Relaxed structures: Im-3m Ta(110) on Im-3m W(110)

1 cell of Ta(110) on 1 of W(110), with [1-11] along [1-1-1]; the film is strained by −4.1% and −4.1% in the plane and +4.4% along its normal. The learned potential PET-MAD placed the film on the substrate, for up to three pairs of terminations. DFT then relaxed up to 6 Å on each side of the interface, with the rest of the substrate held and the rest of the film rigid, and the same atoms of each slab alone.

The slab of Im-3m W(110) alone (W6), relaxed in r2SCAN+rVV10:
6
Lattice="2.7356 0 0 -0.9119 2.5792 0 0 0 24" pbc="T T F"
W 0.913 1.292 6.5
W 0.001 0.001 8.651
W 0.912 1.29 10.879
W 2.735 0 13.107
W 0.911 1.29 15.355
W 2.735 0 17.514
